Relaxed structures from a DFT study of these cases:
- a 2-atom Ru cluster on Ir(111)
- a single Ru adatom on Ir(111)
- a 3-atom Ru cluster on Ir(111)
- a 4-atom Ru cluster on Ir(111)
- a 5-atom Ru cluster on Ir(111)
- a 6-atom Ru cluster on Ir(111)

They can include metastable forms and reference structures, such as a clean host or a free molecule. Learned potentials proposed many of the starting structures, and made any amorphous part.

A slab (Ir64Ru6, net moment 0.5 μB), relaxed in RPBE with the first 32 atoms held:
70
Lattice="10.9924 0 0 5.4962 9.5197 0 0 0 25.4431" pbc="T T F"
Ir 1.375 0.794 2.027
Ir 4.122 0.794 2.027
Ir 6.871 0.794 2.027
Ir 9.619 0.794 2.027
Ir 2.748 3.173 2.027
Ir 5.496 3.173 2.027
Ir 8.244 3.173 2.027
Ir 10.992 3.173 2.027
Ir 4.122 5.553 2.027
Ir 6.871 5.553 2.027
Ir 9.619 5.553 2.027
Ir 12.367 5.553 2.027
Ir 5.496 7.933 2.027
Ir 8.244 7.933 2.027
Ir 10.992 7.933 2.027
Ir 13.74 7.933 2.027
Ir 2.748 1.586 4.272
Ir 5.496 1.586 4.272
Ir 8.244 1.586 4.272
Ir 10.992 1.586 4.272
Ir 4.122 3.966 4.272
Ir 6.871 3.966 4.272
Ir 9.619 3.966 4.272
Ir 12.367 3.966 4.272
Ir 5.496 6.347 4.272
Ir 8.244 6.347 4.272
Ir 10.992 6.347 4.272
Ir 13.74 6.347 4.272
Ir 6.871 8.727 4.272
Ir 9.619 8.727 4.272
Ir 12.367 8.727 4.272
Ir 15.115 8.727 4.272
Ir 0 0 6.498
Ir 2.749 0.001 6.498
Ir 5.488 0.015 6.48
Ir 8.253 0.015 6.48
Ir 1.375 2.38 6.497
Ir 4.12 2.378 6.487
Ir 6.87 2.387 6.485
Ir 9.622 2.378 6.487
Ir 2.757 4.745 6.48
Ir 10.984 4.745 6.48
Ir 5.503 4.756 6.485
Ir 8.238 4.756 6.485
Ir 4.139 7.14 6.48
Ir 6.871 7.144 6.487
Ir 9.601 7.14 6.48
Ir 12.366 7.14 6.468
Ir 1.371 0.791 8.658
Ir 6.87 0.785 8.684
Ir 4.115 5.557 8.683
Ir 9.624 5.557 8.683
Ir 12.366 5.573 8.674
Ir 11.009 7.923 8.674
Ir 13.725 7.924 8.675
Ir 4.208 0.771 8.759
Ir 9.531 0.771 8.758
Ir 5.509 3.18 8.753
Ir 8.231 3.181 8.754
Ir 2.771 3.259 8.758
Ir 10.97 3.259 8.76
Ir 6.87 5.539 8.753
Ir 5.433 7.868 8.758
Ir 8.308 7.87 8.76
Ru 0.083 0.049 10.742
Ru 2.66 0.051 10.741
Ru 1.374 2.278 10.741
Ru 3.923 2.266 10.822
Ru 9.817 2.264 10.821
Ru 6.868 7.37 10.821

A slab (Ir64Ru6), relaxed in PBEsol with the first 32 atoms held:
70
Lattice="10.834 0 0 5.417 9.3825 0 0 0 25.0764" pbc="T T F"
Ir 1.355 0.782 1.998
Ir 4.063 0.782 1.998
Ir 6.772 0.782 1.998
Ir 9.48 0.782 1.998
Ir 2.708 3.127 1.998
Ir 5.417 3.127 1.998
Ir 8.125 3.127 1.998
Ir 10.834 3.127 1.998
Ir 4.063 5.473 1.998
Ir 6.772 5.473 1.998
Ir 9.48 5.473 1.998
Ir 12.188 5.473 1.998
Ir 5.417 7.819 1.998
Ir 8.125 7.819 1.998
Ir 10.834 7.819 1.998
Ir 13.542 7.819 1.998
Ir 2.708 1.564 4.21
Ir 5.417 1.564 4.21
Ir 8.125 1.564 4.21
Ir 10.834 1.564 4.21
Ir 4.063 3.909 4.21
Ir 6.772 3.909 4.21
Ir 9.48 3.909 4.21
Ir 12.189 3.909 4.21
Ir 5.417 6.255 4.21
Ir 8.125 6.255 4.21
Ir 10.834 6.255 4.21
Ir 13.542 6.255 4.21
Ir 6.772 8.601 4.21
Ir 9.48 8.601 4.21
Ir 12.188 8.601 4.21
Ir 14.897 8.601 4.21
Ir -0.001 -0.001 6.403
Ir 2.71 -0.001 6.403
Ir 5.411 0.012 6.391
Ir 8.132 0.012 6.392
Ir 1.354 2.347 6.403
Ir 4.061 2.345 6.399
Ir 9.482 2.345 6.399
Ir 6.771 2.353 6.401
Ir 2.716 4.68 6.391
Ir 5.423 4.688 6.401
Ir 8.12 4.688 6.401
Ir 10.827 4.68 6.391
Ir 4.076 7.036 6.391
Ir 6.771 7.039 6.399
Ir 9.466 7.036 6.391
Ir 12.188 7.037 6.381
Ir 1.355 0.782 8.527
Ir 4.142 0.761 8.624
Ir 6.771 0.771 8.566
Ir 9.401 0.761 8.625
Ir 5.429 3.134 8.635
Ir 8.114 3.134 8.635
Ir 2.73 3.207 8.624
Ir 10.812 3.206 8.624
Ir 4.053 5.479 8.566
Ir 6.771 5.46 8.635
Ir 9.489 5.479 8.566
Ir 12.188 5.49 8.556
Ir 5.359 7.761 8.624
Ir 8.183 7.761 8.624
Ir 10.849 7.81 8.556
Ir 13.527 7.81 8.556
Ru 2.623 0.049 10.579
Ru 0.087 0.05 10.579
Ru 1.354 2.247 10.579
Ru 3.858 2.227 10.661
Ru 9.684 2.228 10.661
Ru 6.771 7.273 10.661

A slab (Ir64Ru6, net moment 1.3 μB), relaxed in RPBE with the first 32 atoms held:
70
Lattice="10.9924 0 0 5.4962 9.5197 0 0 0 25.4431" pbc="T T F"
Ir 1.375 0.794 2.027
Ir 4.122 0.794 2.027
Ir 6.871 0.794 2.027
Ir 9.619 0.794 2.027
Ir 2.748 3.173 2.027
Ir 5.496 3.173 2.027
Ir 8.244 3.173 2.027
Ir 10.992 3.173 2.027
Ir 4.122 5.553 2.027
Ir 6.871 5.553 2.027
Ir 9.619 5.553 2.027
Ir 12.367 5.553 2.027
Ir 5.496 7.933 2.027
Ir 8.244 7.933 2.027
Ir 10.992 7.933 2.027
Ir 13.74 7.933 2.027
Ir 2.748 1.586 4.272
Ir 5.496 1.586 4.272
Ir 8.244 1.586 4.272
Ir 10.992 1.586 4.272
Ir 4.122 3.966 4.272
Ir 6.871 3.966 4.272
Ir 9.619 3.966 4.272
Ir 12.367 3.966 4.272
Ir 5.496 6.347 4.272
Ir 8.244 6.347 4.272
Ir 10.992 6.347 4.272
Ir 13.74 6.347 4.272
Ir 6.871 8.727 4.272
Ir 9.619 8.727 4.272
Ir 12.367 8.727 4.272
Ir 15.115 8.727 4.272
Ir 0.002 -0.001 6.491
Ir 1.379 2.387 6.502
Ir 4.129 2.374 6.466
Ir 6.874 2.378 6.482
Ir 9.623 2.378 6.495
Ir 2.753 4.757 6.483
Ir 5.505 4.757 6.466
Ir 8.248 4.759 6.483
Ir 10.995 4.764 6.471
Ir 4.118 7.132 6.503
Ir 6.873 7.138 6.488
Ir 9.616 7.141 6.47
Ir 12.364 7.135 6.471
Ir 8.247 9.518 6.488
Ir 10.995 9.517 6.483
Ir 13.744 9.517 6.495
Ir 1.385 0.764 8.695
Ir 4.116 0.834 8.686
Ir 9.628 0.788 8.697
Ir 5.495 3.174 8.676
Ir 6.832 5.539 8.686
Ir 9.579 5.514 8.66
Ir 12.39 5.54 8.679
Ir 5.527 7.938 8.695
Ir 8.241 7.935 8.743
Ir 11.007 7.987 8.66
Ir 6.879 0.792 8.759
Ir 2.767 3.137 8.776
Ir 10.982 3.137 8.777
Ir 8.249 3.166 8.759
Ir 4.163 5.556 8.776
Ir 13.767 7.961 8.777
Ru 10.082 6.873 10.735
Ru 12.33 4.088 10.786
Ru 13.616 6.318 10.786
Ru 9.885 4.372 10.895
Ru 12.149 8.295 10.895
Ru 11.69 5.943 12.321

A slab (Ir64Ru6), relaxed in PBEsol with the first 32 atoms held:
70
Lattice="10.834 0 0 5.417 9.3825 0 0 0 25.0764" pbc="T T F"
Ir 1.355 0.782 1.998
Ir 4.063 0.782 1.998
Ir 6.772 0.782 1.998
Ir 9.48 0.782 1.998
Ir 2.708 3.127 1.998
Ir 5.417 3.127 1.998
Ir 8.125 3.127 1.998
Ir 10.834 3.127 1.998
Ir 4.063 5.473 1.998
Ir 6.772 5.473 1.998
Ir 9.48 5.473 1.998
Ir 12.188 5.473 1.998
Ir 5.417 7.819 1.998
Ir 8.125 7.819 1.998
Ir 10.834 7.819 1.998
Ir 13.542 7.819 1.998
Ir 2.708 1.564 4.21
Ir 5.417 1.564 4.21
Ir 8.125 1.564 4.21
Ir 10.834 1.564 4.21
Ir 4.063 3.909 4.21
Ir 6.772 3.909 4.21
Ir 9.48 3.909 4.21
Ir 12.189 3.909 4.21
Ir 5.417 6.255 4.21
Ir 8.125 6.255 4.21
Ir 10.834 6.255 4.21
Ir 13.542 6.255 4.21
Ir 6.772 8.601 4.21
Ir 9.48 8.601 4.21
Ir 12.188 8.601 4.21
Ir 14.897 8.601 4.21
Ir 5.418 -0.001 6.392
Ir 8.13 -0.001 6.406
Ir 4.07 2.34 6.381
Ir 6.773 2.345 6.393
Ir 9.483 2.342 6.406
Ir 1.361 2.351 6.413
Ir 2.716 4.687 6.394
Ir 5.426 4.688 6.381
Ir 8.127 4.691 6.392
Ir 10.838 4.692 6.376
Ir 4.061 7.029 6.413
Ir 6.773 7.036 6.403
Ir 9.476 7.04 6.378
Ir 12.189 7.033 6.377
Ir 5.42 9.381 6.405
Ir 8.128 9.381 6.403
Ir 9.45 5.431 8.522
Ir 10.856 7.866 8.522
Ir 1.367 0.755 8.576
Ir 4.058 0.818 8.569
Ir 6.778 0.78 8.636
Ir 9.488 0.777 8.576
Ir 5.417 3.128 8.558
Ir 8.132 3.123 8.637
Ir 10.82 3.094 8.645
Ir 6.737 5.46 8.569
Ir 12.199 5.467 8.552
Ir 5.447 7.822 8.576
Ir 8.122 7.821 8.631
Ir 13.565 7.847 8.646
Ir 2.726 3.095 8.655
Ir 4.1 5.475 8.655
Ru 12.141 4.025 10.613
Ru 13.416 6.236 10.614
Ru 9.938 6.772 10.552
Ru 9.732 4.312 10.731
Ru 11.965 8.18 10.733
Ru 11.523 5.852 12.099
